Relaxed crystal structures

NdMoN3 (Pna21), relaxed in r2SCAN:
{"group": "Pna2_1", "cell": {"a": 5.717, "b": 5.565, "c": 8.059}, "sites": [["Nd", "4a", 0.0483, 0.991, 0.265], ["Mo", "4a", 0.9618, 0.511, -0.0068], ["N", "4a", 0.4883, 0.0733, 0.2726], ["N", "4a", 0.3029, 0.7119, 0.0587], ["N", "4a", 0.2814, 0.7087, 0.4818]]}

BiMoN3 (R3c), relaxed in r2SCAN:
{"group": "R3c", "cell": {"a": 5.658, "c": 14.4}, "sites": [["Bi", "6a", 0, 0, 0.285], ["Mo", "6a", 0, 0, 0.0166], ["N", "18b", 0.5676, 0.0029, 0.2361]]}

BiMoN3 (C2/c), no spin, relaxed in r2SCAN:
{"group": "C2/c", "cell": {"a": 11.215, "b": 10.429, "c": 6.128, "beta": 106.87}, "sites": [["Bi", "4e", 0, 0.1352, 0.25], ["Bi", "4e", 0, 0.6882, 0.25], ["Mo", "8f", 0.2295, 0.4032, 0.2633], ["N", "8f", 0.1125, 0.1632, 0.6485], ["N", "8f", 0.1139, 0.2796, 0.1449], ["N", "8f", 0.2073, 0.479, 0.5235]]}

NaMoO3 (P-1), relaxed in r2SCAN:
{"group": "P-1", "cell": {"a": 5.937, "b": 6.119, "c": 5.909, "alpha": 54.41, "beta": 53.02, "gamma": 51.11}, "sites": [["Na", "2i", 0.3652, 0.3498, 0.3647], ["Mo", "2i", 0.1433, 0.1476, 0.1676], ["O", "2i", 0.5445, 0.991, 0.185], ["O", "2i", 0.1852, 0.5684, 0.9502], ["O", "2i", 0.954, 0.188, 0.5721]]}

PrMoN3 (I41), relaxed in r2SCAN:
{"group": "I4_1", "cell": {"a": 13.333, "c": 13.198}, "sites": [["Pr", "8b", 0.1235, 0.2467, 0.7625], ["Pr", "8b", 0.8753, 0.2513, 0.2435], ["Pr", "4a", 0, 0, 0.1285], ["Pr", "4a", 0, 0, 0.6263], ["Pr", "8b", 0.0016, 0.2499, 0.5005], ["Mo", "8b", 0.9883, 0.2356, 0.0067], ["Mo", "4a", 0, 0, 0.3757], ["Mo", "4a", 0, 0, 0.8727], ["Mo", "8b", 0.1289, 0.2648, 0.2421], ["Mo", "8b", 0.8773, 0.2428, 0.7589], ["N", "8b", 0.0341, 0.3161, 0.3276], ["N", "8b", 0.968, 0.1883, 0.6724], ["N", "8b", 0.0383, 0.2077, 0.1366], ["N", "8b", 0.9606, 0.2972, 0.8584], ["N", "8b", 0.224, 0.3585, 0.2008], ["N", "8b", 0.7787, 0.1418, 0.8009], ["N", "8b", 0.2075, 0.1741, 0.3045], ["N", "8b", 0.7914, 0.3292, 0.6953], ["N", "8b", 0.9314, 0.4194, 0.5314], ["N", "8b", 0.0676, 0.0817, 0.4669], ["N", "8b", 0.8935, 0.4545, 0.2131], ["N", "8b", 0.0979, 0.0408, 0.7908]]}

TbMoN3 (I41), relaxed in r2SCAN:
{"group": "I4_1", "cell": {"a": 12.974, "c": 12.842}, "sites": [["Tb", "8b", 0.1235, 0.2499, 0.7625], ["Tb", "8b", 0.8753, 0.247, 0.2509], ["Tb", "4a", 0, 0, 0.1314], ["Tb", "4a", 0, 0, 0.6273], ["Tb", "8b", 0.0022, 0.2504, 0.5032], ["Mo", "8b", 0.9875, 0.2374, 0.011], ["Mo", "4a", 0, 0, 0.3781], ["Mo", "4a", 0, 0, 0.873], ["Mo", "8b", 0.1296, 0.2628, 0.2481], ["Mo", "8b", 0.8777, 0.2468, 0.759], ["N", "8b", 0.0314, 0.3168, 0.3347], ["N", "8b", 0.9712, 0.1897, 0.6715], ["N", "8b", 0.0369, 0.2031, 0.1434], ["N", "8b", 0.9631, 0.3034, 0.8594], ["N", "8b", 0.226, 0.3567, 0.2006], ["N", "8b", 0.7785, 0.1457, 0.8079], ["N", "8b", 0.2119, 0.1701, 0.3116], ["N", "8b", 0.7875, 0.3345, 0.6938], ["N", "8b", 0.932, 0.4163, 0.5306], ["N", "8b", 0.0667, 0.0851, 0.4722], ["N", "8b", 0.8948, 0.4509, 0.216], ["N", "8b", 0.0991, 0.0449, 0.7882]]}
